Relaxed structures from a DFT study of randomly placed B atoms on Si sites in NiSi (Pnma); 3.1 per 100 lattice sites, or 6% of the Si sites

They can include metastable forms, forms that only their symmetry keeps from distorting, and reference structures, such as a clean host or a free molecule. Many lattices were held, and may come from another functional. Learned potentials proposed many of the starting structures, and made any amorphous part.

A periodic cell (6 B, 96 Ni and 90 Si atoms), relaxed in PBEsol with the lattice free:
192
Lattice="0.0097 6.462 -11.2033 -10.2952 -6.455 -5.5884 -10.3012 6.4512 5.604" pbc="T T T"
Ni -10.303 -0.784 -15.017
Si -11.933 0.806 -14.393
Si -8.57 2.369 -13.573
Si -13.815 2.408 -13.539
Ni -15.391 4.051 -12.952
Ni -10.206 0.803 -12.926
Ni -10.215 4.026 -12.935
Ni -5.137 4.08 -12.917
Ni -7.657 0.803 -12.255
Ni -7.686 4.062 -12.257
Ni -12.848 0.826 -12.212
Ni -12.805 4.042 -12.245
Si -11.195 5.695 -11.682
Si -11.216 -0.782 -11.618
Si -11.183 2.428 -11.603
Si -6.096 2.442 -11.642
Si -16.345 5.661 -11.615
Si -6.147 5.726 -11.648
Si -9.359 -2.405 -10.746
Si -9.345 0.812 -10.734
Si -14.573 0.85 -10.719
Si -14.517 4.079 -10.738
Si -9.311 4.11 -10.715
Si -4.269 4.102 -10.708
Ni -12.923 -0.766 -10.127
Ni -7.753 -0.799 -10.123
Ni -12.914 2.447 -10.142
Ni -7.778 2.437 -10.125
Ni -17.977 5.685 -10.056
Ni -12.89 5.657 -10.146
Ni -2.611 5.659 -10.139
Ni -7.729 5.89 -10.052
Ni -10.344 -4.048 -9.456
Ni -5.203 2.426 -9.455
Ni -10.329 -0.788 -9.421
Ni -15.563 2.541 -9.426
Ni -10.225 2.459 -9.4
Ni -15.599 5.641 -9.404
Ni -10.314 5.69 -9.436
Ni -5.274 5.789 -9.423
Si -6.837 4.066 -8.874
Si -11.939 -2.413 -8.848
Si -11.913 0.864 -8.828
Si -6.849 0.86 -8.817
Si -11.907 4.044 -8.827
B -17.095 4.096 -8.768
Si -1.638 4.058 -8.829
B -17.085 7.22 -8.777
Si -11.964 7.306 -8.848
B -6.783 7.271 -8.719
B -8.647 2.435 -8.051
Si -13.837 2.455 -7.957
Si -18.816 5.653 -7.986
Si -13.854 5.663 -7.972
Si -8.572 8.835 -7.954
Si -13.798 -0.804 -7.942
Si -8.641 -0.761 -7.893
Si -3.497 2.414 -7.943
Si -8.605 5.654 -7.906
Si -3.542 5.683 -7.95
Si -13.843 8.887 -7.923
Ni -15.42 0.79 -7.35
Ni -5.112 0.799 -7.352
Ni -10.196 0.943 -7.356
Ni -10.175 3.942 -7.361
Ni -5.12 4.031 -7.365
Ni -15.51 4.055 -7.404
Ni -15.519 7.297 -7.44
Ni -5.211 7.264 -7.363
Ni -10.24 -2.426 -7.338
Ni -10.238 7.28 -7.325
Ni -10.212 10.469 -7.329
Ni -7.73 1.011 -6.714
Ni -7.72 3.837 -6.735
Ni -17.956 4.059 -6.654
Ni -12.835 4.064 -6.654
Ni -12.828 7.253 -6.652
Ni -7.659 10.521 -6.659
Ni -12.813 -2.428 -6.641
Ni -7.663 -2.449 -6.636
Ni -12.83 0.831 -6.646
Ni -2.532 4.063 -6.65
Ni -7.648 7.274 -6.637
Ni -12.845 10.495 -6.609
Si -11.197 -0.768 -6.079
Si -6.085 -0.803 -6.051
Si -16.376 2.422 -6.06
Si -11.181 5.621 -6.065
Si -6.125 5.596 -6.065
Si -16.371 5.675 -6.052
Si -11.199 -4.049 -6.037
Si -11.228 2.448 -5.991
Si -6.033 2.409 -6.012
Si -11.215 8.88 -6.012
Si -6.076 8.919 -6.04
Si -11.203 12.089 -6.028
Si -9.344 -5.682 -5.162
Si -14.529 0.795 -5.155
Si -9.376 0.822 -5.157
Si -9.348 4.015 -5.16
Si -4.218 4.044 -5.154
Si -14.55 4.054 -5.184
Si -14.528 7.274 -5.182
Si -14.52 -2.47 -5.12
Si -9.318 -2.467 -5.12
Si -4.209 0.734 -5.128
Si -9.309 7.296 -5.118
Si -9.336 10.536 -5.135
Ni -7.767 -0.78 -4.559
Ni -2.606 2.404 -4.565
Ni -7.674 -4.224 -4.478
Ni -12.897 -4.054 -4.536
Ni -12.895 -0.815 -4.548
Ni -18.064 2.429 -4.545
Ni -12.934 2.443 -4.537
Ni -7.777 2.393 -4.519
Ni -12.895 5.63 -4.548
Ni -7.762 5.614 -4.532
Ni -12.926 8.892 -4.535
Ni -7.711 9.041 -4.478
Ni -5.157 -1.008 -3.934
Ni -15.494 -0.826 -3.86
Ni -10.328 -0.807 -3.858
Ni -15.497 2.43 -3.861
Ni -5.177 2.409 -3.855
Ni -5.216 5.635 -3.851
Ni -15.501 5.677 -3.856
Ni -10.317 -4.069 -3.834
Ni -10.248 2.428 -3.795
Ni -10.312 5.635 -3.848
Ni -10.315 8.902 -3.828
Si -6.854 -2.442 -3.255
Si -1.653 0.734 -3.312
Si -17.088 0.8 -3.254
Si -6.793 0.805 -3.253
Si -6.811 7.288 -3.277
Si -11.921 -2.435 -3.234
Si -11.925 0.83 -3.238
Si -17.09 4.041 -3.222
Si -11.922 4.016 -3.192
Si -6.836 3.965 -3.226
Si -11.926 7.261 -3.249
B -8.648 2.413 -2.46
Si -13.791 -0.807 -2.361
Si -3.505 -0.846 -2.382
Si -18.948 2.4 -2.352
Si -3.479 2.406 -2.372
Si -13.799 5.643 -2.362
Si -8.592 8.934 -2.36
Si -8.659 -0.744 -2.326
Si -13.817 2.42 -2.349
Si -8.636 5.575 -2.302
Ni -5.091 0.767 -1.789
Ni -10.211 0.95 -1.759
Ni -10.175 3.882 -1.751
Ni -5.105 4.009 -1.754
Ni -15.402 0.8 -1.737
Ni -15.402 4.048 -1.716
Ni -10.23 7.244 -1.749
Ni -10.228 10.529 -1.742
Ni -17.943 0.793 -1.053
Ni -2.51 0.781 -1.082
Ni -7.736 1.006 -1.14
Ni -7.711 3.795 -1.108
Ni -7.684 7.262 -1.064
Ni -12.858 0.814 -1.028
Ni -12.952 4.024 -0.993
Ni -12.815 7.224 -1.045
Si -11.218 5.555 -0.479
Si -6.117 5.592 -0.482
Si -11.217 8.877 -0.472
Si -16.308 2.448 -0.406
Si -6.023 2.375 -0.423
Si -11.294 2.45 -0.382
Si -9.414 0.842 0.415
Si -4.199 0.783 0.408
B -14.535 4 0.381
Si -9.373 7.237 0.439
Si -14.544 0.812 0.53
Si -9.314 3.941 0.461
Ni -12.966 5.489 1.029
Ni -7.765 5.612 1.032
Ni -7.7 2.202 1.14
Ni -13.018 2.537 1.064
Ni -15.472 2.562 1.71
Ni -10.326 5.588 1.729
Ni -5.234 2.286 1.773
Ni -10.336 2.411 1.796
Si -6.788 3.974 2.316
Si -11.94 4.008 2.422
Si -8.634 5.638 3.227
Ni -10.265 7.229 3.831

A periodic cell (6 B, 96 Ni and 90 Si atoms), relaxed in PBEsol with the lattice free:
192
Lattice="0.0002 0.0022 -11.1072 -10.1906 -9.8559 0.0023 -10.1944 9.8599 -0.002" pbc="T T T"
Si -14.417 -2.399 -10.684
Si -14.438 0.739 -10.693
Si -19.406 0.796 -10.683
Si -14.368 4.052 -10.652
Si -9.267 7.465 -10.657
Si -9.263 -5.767 -10.641
Si -14.398 -5.685 -10.64
Si -9.239 -2.491 -10.639
Si -4.189 -2.483 -10.637
Si -9.265 0.808 -10.621
Si -4.193 0.863 -10.633
Si -9.279 4.133 -10.637
Ni -7.665 -4.149 -10.054
Ni -17.775 -0.817 -10.1
Ni -7.668 -0.826 -10.064
Ni -12.788 2.402 -10.069
Ni -7.688 2.5 -10.055
Ni -2.6 2.517 -10.066
Ni -12.781 5.741 -10.072
Ni -7.694 5.818 -10.07
Ni -12.811 -4.071 -10.05
Ni -12.797 -0.839 -10.045
Ni -2.632 -0.802 -10.048
Ni -17.87 2.436 -10.049
Ni -10.246 -7.401 -9.39
Ni -5.128 -4.158 -9.369
Ni -10.235 -4.097 -9.367
Ni -10.235 -0.874 -9.363
Ni -5.142 -0.818 -9.371
Ni -15.317 2.419 -9.382
Ni -10.239 2.462 -9.371
Ni -5.146 2.524 -9.366
Ni -10.25 5.78 -9.392
Ni -10.27 9.077 -9.364
Ni -15.243 -4.035 -9.318
Ni -15.255 -0.84 -9.321
Si -11.858 -5.675 -8.776
Si -6.708 -2.489 -8.797
Si -16.879 -2.439 -8.768
Si -11.841 0.749 -8.792
Si -16.882 0.798 -8.776
Si -6.717 0.843 -8.803
Si -1.675 0.864 -8.786
Si -11.839 4.083 -8.804
Si -6.71 4.185 -8.793
Si -11.841 7.408 -8.79
Si -6.722 -5.799 -8.75
Si -11.938 -2.47 -8.732
B -13.673 -4.001 -7.952
B -13.671 -0.902 -7.962
Si -8.584 -7.402 -7.869
Si -18.76 -0.792 -7.906
Si -8.54 -0.845 -7.861
Si -8.558 2.481 -7.856
Si -13.644 5.727 -7.854
Si -8.583 5.79 -7.868
Si -8.527 -4.143 -7.849
Si -3.479 -0.806 -7.835
Si -13.643 2.382 -7.846
Si -3.477 2.564 -7.83
Ni -10.184 -9 -7.279
Ni -10.144 -5.708 -7.281
Ni -10.141 -2.509 -7.303
Ni -5.043 -2.505 -7.27
Ni -15.16 -2.414 -7.3
Ni -15.157 0.679 -7.318
Ni -10.14 0.781 -7.298
Ni -5.045 0.86 -7.285
Ni -15.231 4.057 -7.265
Ni -10.159 4.111 -7.285
Ni -5.003 4.289 -7.301
Ni -10.163 7.43 -7.273
Ni -12.754 -5.527 -6.656
Ni -12.767 -2.479 -6.662
Ni -12.696 0.602 -6.679
Ni -7.577 -2.488 -6.586
Ni -17.818 -2.408 -6.594
Ni -17.82 0.824 -6.605
Ni -7.579 0.832 -6.601
Ni -2.513 0.878 -6.588
Ni -12.697 4.073 -6.588
Ni -7.601 4.155 -6.597
Ni -12.7 7.401 -6.581
Ni -7.672 -5.831 -6.501
Si -5.993 2.551 -6.062
Si -11.12 -7.267 -6.014
Si -6.022 -4.174 -6.006
Si -11.085 -4.102 -5.985
Si -16.224 -4.006 -6.007
Si -11.067 -0.902 -6.02
Si -16.259 -0.806 -5.978
Si -5.997 -0.824 -6.032
Si -0.918 -0.789 -5.989
Si -16.186 2.368 -6.037
Si -11.137 2.408 -6.048
Si -11.109 5.762 -6.006
B -9.228 -5.759 -5.187
Si -14.312 0.755 -5.151
Si -9.365 -8.929 -5.089
Si -14.395 -5.652 -5.084
Si -9.246 -2.549 -5.054
Si -4.18 -2.486 -5.06
Si -14.415 -2.389 -5.079
Si -9.261 0.817 -5.097
Si -4.198 0.858 -5.082
Si -9.292 4.124 -5.086
Si -14.385 4.009 -5.043
Si -9.252 7.468 -5.048
Ni -7.712 -4.252 -4.522
Ni -12.806 -4.045 -4.499
Ni -12.747 -0.892 -4.518
Ni -7.681 -0.837 -4.515
Ni -2.598 -0.776 -4.505
Ni -12.779 2.416 -4.506
Ni -7.682 2.499 -4.524
Ni -2.617 2.527 -4.522
Ni -12.791 5.73 -4.499
Ni -7.71 5.8 -4.495
Ni -17.906 -0.534 -4.377
Ni -17.814 2.269 -4.446
Ni -10.142 -7.133 -3.893
Ni -10.157 -4.34 -3.888
Ni -5.144 -4.169 -3.813
Ni -15.395 -4.005 -3.789
Ni -10.201 -0.848 -3.825
Ni -5.152 -0.818 -3.824
Ni -15.419 -0.677 -3.807
Ni -15.37 2.234 -3.791
Ni -10.236 2.453 -3.825
Ni -5.156 2.521 -3.833
Ni -10.231 5.783 -3.803
Ni -10.188 9.083 -3.772
Si -6.703 -5.876 -3.264
Si -6.728 -2.526 -3.285
Si -17.018 -2.292 -3.258
Si -6.73 0.842 -3.26
Si -1.574 0.907 -3.269
Si -11.871 -5.713 -3.201
Si -11.746 -2.518 -3.23
Si -11.802 0.782 -3.236
Si -11.822 4.085 -3.24
Si -6.75 4.156 -3.235
Si -11.821 7.425 -3.249
B -16.91 0.822 -3.135
B -18.826 -0.808 -2.427
Si -13.635 -0.826 -2.367
Si -8.473 -7.541 -2.305
Si -8.52 -4.181 -2.322
Si -13.721 -4.021 -2.292
Si -8.53 -0.842 -2.312
Si -3.466 -0.801 -2.322
Si -13.701 2.362 -2.29
Si -8.555 2.483 -2.308
Si -3.484 2.498 -2.315
Si -13.658 5.728 -2.301
Si -8.55 5.868 -2.258
Ni -10.092 -9.109 -1.756
Ni -10.112 7.531 -1.754
Ni -10.121 -5.781 -1.715
Ni -10.097 -2.515 -1.733
Ni -5.052 -2.483 -1.744
Ni -15.342 -2.228 -1.689
Ni -15.378 0.605 -1.71
Ni -10.119 0.799 -1.726
Ni -5.056 0.843 -1.737
Ni -15.237 4.034 -1.737
Ni -10.138 4.132 -1.732
Ni -5.076 4.174 -1.723
Ni -17.782 0.481 -1.185
Ni -7.574 -2.499 -1.058
Ni -17.811 -2.151 -1.106
Ni -12.691 4.064 -1.051
Ni -7.573 -5.816 -1.037
Ni -12.713 -5.713 -1.038
Ni -12.688 -2.444 -1.041
Ni -12.687 0.773 -1.031
Ni -7.589 0.825 -1.044
Ni -2.514 0.846 -1.047
Ni -7.6 4.163 -1.04
Ni -12.705 7.41 -1.047
Si -11.099 -7.421 -0.478
Si -5.994 -4.157 -0.474
Si -16.252 -3.967 -0.503
Si -5.999 -0.827 -0.478
Si -16.26 2.332 -0.523
Si -11.094 2.448 -0.468
Si -6.022 2.501 -0.47
Si -11.104 5.801 -0.506
Si -11.107 -4.117 -0.443
Si -11.084 -0.854 -0.445
B -16.217 -0.822 -0.353
Si -0.948 -0.79 -0.434

A periodic cell (6 B, 96 Ni and 90 Si atoms), relaxed in PBEsol with the lattice free:
192
Lattice="5.171 0.0013 -11.2081 10.3275 6.4236 5.5965 5.1626 -12.8436 -0.0022" pbc="T T T"
Si 6.123 -2.397 -10.762
Ni 7.703 -7.262 -10.164
Ni 7.75 -4.024 -10.162
Ni 7.704 -0.757 -10.149
Ni 10.321 -10.25 -9.514
Ni 10.321 -7.441 -9.518
Ni 10.301 -4.019 -9.478
Ni 5.129 -0.791 -9.462
Si 8.724 -5.679 -8.877
Si 8.7 -2.386 -8.859
Si 8.704 0.9 -8.872
Si 8.606 -8.852 -8.779
Si 13.906 -8.864 -8.794
Si 11.984 -10.405 -7.993
Si 11.966 -7.287 -7.97
Si 6.784 -7.228 -7.965
Si 6.857 -4.012 -7.962
Si 11.975 -4.037 -7.969
Si 6.826 -0.767 -7.966
Si 11.984 -0.731 -7.921
Ni 15.631 -8.962 -7.351
Ni 10.37 -5.673 -7.351
Ni 15.52 -5.644 -7.373
Ni 10.388 -2.393 -7.352
Ni 5.201 0.85 -7.356
Ni 10.435 0.964 -7.367
Ni 10.343 -8.867 -7.324
Ni 5.226 -2.394 -7.348
Ni 7.786 -5.653 -6.651
Ni 12.944 -5.667 -6.678
Ni 7.814 -2.377 -6.661
Ni 12.945 -2.414 -6.664
Ni 7.796 0.847 -6.664
Ni 12.909 1.021 -6.723
Ni 12.921 3.831 -6.715
Ni 7.669 -8.84 -6.605
Ni 12.966 -8.845 -6.631
Si 9.394 -4.024 -6.057
Si 14.549 -4.037 -6.062
Si 14.512 -0.751 -6.083
Si 9.423 -0.735 -6.079
Si 14.524 5.601 -6.065
Si 9.308 -10.461 -6.035
Si 9.376 -7.269 -5.997
Si 14.595 -7.276 -6.044
Si 4.302 -0.78 -5.988
Si 9.402 2.42 -5.973
Si 14.62 2.419 -6.011
B 6.097 -8.847 -5.272
Si 11.246 -8.844 -5.162
Si 11.253 -5.642 -5.156
Si 16.431 -5.621 -5.193
Si 11.261 -2.415 -5.153
Si 16.391 -2.424 -5.17
Si 6.112 0.847 -5.152
Si 16.451 0.804 -5.175
Si 6.092 -5.671 -5.124
Si 6.124 -2.396 -5.149
Si 11.274 0.852 -5.149
Si 11.289 3.997 -5.14
Ni 7.634 -10.318 -4.556
Ni 7.636 -7.361 -4.562
Ni 12.862 -7.245 -4.552
Ni 18.031 -4.012 -4.553
Ni 7.708 -0.767 -4.553
Ni 12.866 -0.78 -4.554
Ni 18.03 -7.212 -4.549
Ni 12.869 -4.057 -4.547
Ni 7.707 -4.03 -4.541
Ni 2.558 -0.782 -4.521
Ni 7.709 2.44 -4.504
Ni 12.895 2.43 -4.514
Ni 5.165 -7.446 -3.939
Ni 15.431 -4.069 -3.86
Ni 5.142 -4.004 -3.851
Ni 10.268 -4.029 -3.854
Ni 10.288 -0.782 -3.867
Ni 15.432 -0.792 -3.873
Ni 10.3 -10.422 -3.826
Ni 10.382 -7.246 -3.799
Ni 15.554 -7.22 -3.826
Ni 5.237 -0.768 -3.796
Ni 10.276 2.436 -3.801
Ni 15.467 2.429 -3.842
Si 8.67 -5.692 -3.273
Si 18.999 -5.622 -3.252
Si 13.844 -2.432 -3.254
Si 8.708 -8.822 -3.171
Si 13.83 -8.751 -3.206
Si 13.816 -5.706 -3.221
Si 3.559 -2.375 -3.229
Si 8.632 -2.361 -3.248
Si 3.53 0.847 -3.247
Si 8.635 0.781 -3.215
Si 13.842 0.818 -3.223
Si 13.813 4.08 -3.213
B 11.979 -7.225 -2.462
B 17.128 -7.221 -2.457
Si 6.786 -10.422 -2.383
Si 6.808 -7.27 -2.374
B 6.82 -0.779 -2.447
Si 11.977 -0.803 -2.355
Si 11.961 -4.089 -2.336
Si 17.126 -4.092 -2.333
Si 6.816 -3.982 -2.323
Si 1.671 -0.779 -2.343
Si 6.829 2.43 -2.285
Si 11.992 2.474 -2.303
Ni 10.455 -8.712 -1.755
Ni 10.39 -5.761 -1.769
Ni 15.588 -5.766 -1.776
Ni 10.36 -2.421 -1.774
Ni 5.279 -2.279 -1.76
Ni 5.266 0.739 -1.763
Ni 10.37 0.834 -1.757
Ni 10.428 4.16 -1.766
Ni 5.207 -8.839 -1.737
Ni 5.216 -5.666 -1.747
Ni 15.542 -2.46 -1.748
Ni 15.541 0.828 -1.738
Ni 12.914 -8.627 -1.115
Ni 12.888 -5.824 -1.123
Ni 18.069 -5.818 -1.13
Ni 7.762 -5.654 -1.062
Ni 12.958 -2.438 -1.072
Ni 7.739 -2.217 -1.129
Ni 7.745 0.648 -1.123
Ni 12.92 4.236 -1.112
Ni 7.684 -8.863 -0.997
Ni 2.648 -2.405 -1.045
Ni 12.98 0.796 -1.047
Ni 2.621 0.864 -1.044
Si 9.43 -10.394 -0.465
Si 14.565 -4.089 -0.507
Si 4.283 -3.99 -0.482
Si 9.35 -4.034 -0.52
Si 14.618 -0.865 -0.454
Si 9.338 2.474 -0.527
Si 14.543 2.458 -0.461
Si 4.264 -7.29 -0.421
Si 9.339 -7.269 -0.399
Si 14.587 -7.211 -0.362
Si 4.22 -0.766 -0.422
Si 9.436 -0.792 -0.438
B 6.08 -8.853 0.345
Si 11.279 -8.797 0.436
Si 11.226 -5.65 0.416
Si 6.098 -2.362 0.446
Si 11.249 -2.424 0.423
Si 6.105 0.814 0.423
Si 11.263 0.829 0.42
Si 11.273 4.038 0.429
Si 6.089 -11.972 0.478
Si 6.099 -5.693 0.483
Si 16.433 -5.594 0.459
Ni 7.665 -10.304 1.029
Ni 7.62 -7.402 1.048
Ni 12.863 -4.063 1.001
Ni 7.69 -4.007 1.03
Ni 12.879 -0.81 1.021
Ni 7.703 2.422 1.025
Ni 12.888 2.432 1.045
Ni 12.865 -7.198 1.096
Ni 7.712 -0.769 1.07
Ni 15.491 -3.831 1.63
Ni 10.244 -4.036 1.714
Ni 10.272 -0.776 1.739
Ni 10.289 2.433 1.723
Ni 10.291 -7.243 1.778
Ni 15.441 -7.24 1.783
Ni 5.122 -0.746 1.77
Ni 5.252 2.427 1.781
Si 8.635 -5.684 2.311
Si 8.654 -2.398 2.347
Si 13.902 0.763 2.312
Si 13.886 -5.572 2.352
Si 13.795 -2.436 2.356
Si 8.635 0.877 2.373
Si 8.628 3.968 2.383
Si 11.94 -4.025 3.206
Si 11.982 -0.795 3.22
B 6.816 2.425 3.156
Si 11.999 2.413 3.229
Si 11.994 -7.254 3.296
Ni 10.342 -2.393 3.842
Ni 10.373 0.818 3.834
Ni 15.532 -5.602 3.867
Ni 10.374 4.021 3.85
Ni 12.969 -5.576 4.542
Ni 12.93 -2.429 4.536
Ni 12.988 0.792 4.532
Si 14.601 -3.959 5.19
